Relaxed crystal structures

CsCrF3 (I4/mcm), relaxed in r2SCAN+U:
{"group": "I4/mcm", "cell": {"a": 6.443, "c": 8.123}, "sites": [["Cs", "4a", 0, 0, 0.25], ["Cr", "4d", 0, 0.5, 0], ["F", "4b", 0, 0.5, 0.25], ["F", "8h", 0.2155, 0.7155, 0]]}

NaCr2F6 (P1), relaxed in r2SCAN+U:
{"group": "P1", "cell": {"a": 5.637, "b": 5.579, "c": 5.346, "alpha": 60.79, "beta": 60.66, "gamma": 56.95}, "sites": [["Na", "1a", 0.22, 0.23, 0.225], ["Cr", "1a", -0.0217, -0.0423, -0.0047], ["Cr", "1a", 0.4788, 0.4561, 0.4964], ["F", "1a", 0.7477, 0.1156, 0.3473], ["F", "1a", 0.2186, 0.8122, 0.6303], ["F", "1a", 0.2842, 0.631, 0.1985], ["F", "1a", 0.6552, 0.2655, 0.8126], ["F", "1a", 0.2077, 0.2659, 0.7758], ["F", "1a", 0.7602, 0.635, 0.2314]]}

LiCr2F6 (P1), relaxed in r2SCAN+U:
{"group": "P1", "cell": {"a": 5.697, "b": 5.758, "c": 5.418, "alpha": 53.88, "beta": 54.4, "gamma": 51.81}, "sites": [["Li", "1a", 0.21, 0.21, 0.21], ["Cr", "1a", 0.0101, 0.0042, 0.0296], ["Cr", "1a", 0.517, 0.5087, 0.5289], ["F", "1a", 0.7853, 0.1488, 0.3983], ["F", "1a", 0.2698, 0.8904, 0.6294], ["F", "1a", 0.3939, 0.7818, 0.1502], ["F", "1a", 0.6078, 0.2554, 0.9325], ["F", "1a", 0.1692, 0.3999, 0.7804], ["F", "1a", 0.8924, 0.5786, 0.311]]}

PdCrF6 (P-1), relaxed in r2SCAN+U:
{"group": "P-1", "cell": {"a": 5.369, "b": 5.466, "c": 5.301, "alpha": 55.12, "beta": 54.74, "gamma": 53.6}, "sites": [["Pd", "1a", 0, 0, 0], ["Cr", "1h", 0.5, 0.5, 0.5], ["F", "2i", 0.7394, 0.1105, 0.4032], ["F", "2i", 0.4081, 0.7482, 0.1014], ["F", "2i", 0.1126, 0.4268, 0.7281]]}

KCrF3 (C2/m), relaxed in r2SCAN+U:
{"group": "C2/m", "cell": {"a": 7.916, "b": 8.648, "c": 5.806, "beta": 132.93}, "sites": [["K", "4h", 0, 0.2477, 0.5], ["Cr", "2a", 0, 0, 0], ["Cr", "2b", 0, 0.5, 0], ["F", "4g", 0, 0.272, 0], ["F", "4i", 0.2691, 0, 0.4563], ["F", "4i", 0.2058, 0, 0.9124]]}

CrNbF6 (P-1), relaxed in r2SCAN+U:
{"group": "P-1", "cell": {"a": 5.182, "b": 5.186, "c": 5.543, "alpha": 64.31, "beta": 89.83, "gamma": 62.64}, "sites": [["Cr", "1a", 0, 0, 0], ["Nb", "1f", 0.5, 0, 0.5], ["F", "2i", 0.1297, 0.1084, 0.2628], ["F", "2i", 0.2597, 0.1191, 0.7627], ["F", "2i", 0.401, 0.4513, 0.2733]]}

CrTiF6 (P-1), relaxed in r2SCAN+U:
{"group": "P-1", "cell": {"a": 5.378, "b": 5.461, "c": 5.369, "alpha": 55.48, "beta": 55.36, "gamma": 55.92}, "sites": [["Ti", "1a", 0, 0, 0], ["Cr", "1h", 0.5, 0.5, 0.5], ["F", "2i", 0.7554, 0.1421, 0.3672], ["F", "2i", 0.3848, 0.7472, 0.1258], ["F", "2i", 0.1333, 0.3721, 0.7404]]}
